Relaxed surfaces of ZrTiSi2 (Pmn21)

Miller indices refer to the conventional cell with roughly a = 3.7 Å, b = 6.8 Å, c = 5.2 Å. A slab's termination, or an adsorbate's site, needn't be the most stable one. Unless it was free, the lattice is the bulk crystal's, which may come from another functional.

A (011) slab with H added as an adsorbate (HSi24Ti12Zr12), relaxed in RPBE with the first 24 atoms held:
49
Lattice="7.4948 0 0 0 8.5845 0 0 0 26.3769" pbc="T T F"
Si 1.874 4.269 6.338
Si 5.621 4.269 6.338
Ti 0 2.363 6.523
Ti 3.747 2.363 6.523
Si 0 8.304 6.451
Si 3.747 8.304 6.451
Si 1.874 0.896 7.441
Si 5.621 0.896 7.441
Si 0 4.633 7.854
Si 3.747 4.633 7.854
Zr 1.874 6.635 7.859
Zr 5.621 6.635 7.859
Ti 1.874 3.107 8.965
Ti 5.621 3.107 8.965
Zr 0 0.411 9.365
Zr 3.747 0.411 9.365
Ti 0 5.495 10.393
Ti 3.747 5.495 10.393
Si 1.874 7.338 10.509
Si 5.621 7.338 10.509
Si 0 2.736 10.747
Si 3.747 2.736 10.747
Si 1.874 4.104 11.556
Si 5.621 4.104 11.556
Zr 5.621 1.185 12.047
Si 0 7.766 12.038
Si 3.747 7.766 12.038
Zr 1.874 1.186 12.051
Ti 1.874 6.27 13.073
Ti 5.621 6.267 13.067
Zr 0 3.581 13.52
Zr 3.748 3.581 13.52
Ti 0.007 0.094 14.532
Ti 3.741 0.094 14.532
Si 1.874 1.938 14.69
Si 5.621 1.934 14.684
Si 0.007 5.91 14.883
Si 3.741 5.91 14.883
Si 1.874 7.218 15.629
Si 5.621 7.234 15.58
Zr 1.874 4.41 16.172
Zr 5.621 4.424 16.169
Si 3.755 2.329 16.324
Si 7.488 2.329 16.324
Ti 1.874 0.701 17.056
Ti 5.621 0.691 17.078
Zr 3.786 7.028 17.492
Zr 7.457 7.028 17.492
H 5.621 7.865 18.441

A (011) slab with H added as an adsorbate (HSi24Ti12Zr12), relaxed in RPBE with the first 24 atoms held:
49
Lattice="7.4948 0 0 0 8.5845 0 0 0 26.3769" pbc="T T F"
Si 1.874 4.269 6.338
Si 5.621 4.269 6.338
Ti 0 2.363 6.523
Ti 3.747 2.363 6.523
Si 0 8.304 6.451
Si 3.747 8.304 6.451
Si 1.874 0.896 7.441
Si 5.621 0.896 7.441
Si 0 4.633 7.854
Si 3.747 4.633 7.854
Zr 1.874 6.635 7.859
Zr 5.621 6.635 7.859
Ti 1.874 3.107 8.965
Ti 5.621 3.107 8.965
Zr 0 0.411 9.365
Zr 3.747 0.411 9.365
Ti 0 5.495 10.393
Ti 3.747 5.495 10.393
Si 1.874 7.338 10.509
Si 5.621 7.338 10.509
Si 0 2.736 10.747
Si 3.747 2.736 10.747
Si 1.874 4.104 11.556
Si 5.621 4.104 11.556
Zr 1.876 1.185 12.048
Zr 5.619 1.185 12.048
Si 0 7.767 12.037
Si 3.747 7.767 12.033
Ti 1.876 6.274 13.068
Ti 5.618 6.274 13.068
Zr 0 3.572 13.509
Zr 3.747 3.584 13.528
Ti 0 0.098 14.535
Ti 3.747 0.082 14.527
Si 1.881 1.931 14.692
Si 5.613 1.931 14.692
Si 0 5.903 14.887
Si 3.747 5.925 14.875
Si 1.87 7.234 15.619
Si 5.624 7.234 15.619
Si 0 2.42 16.229
Zr 1.908 4.423 16.163
Zr 5.587 4.423 16.163
Si 3.747 2.283 16.383
Ti 1.743 0.707 17.086
Ti 5.752 0.707 17.086
Zr 0 6.955 17.485
Zr 3.747 7.035 17.48
H 0 0.336 18.144
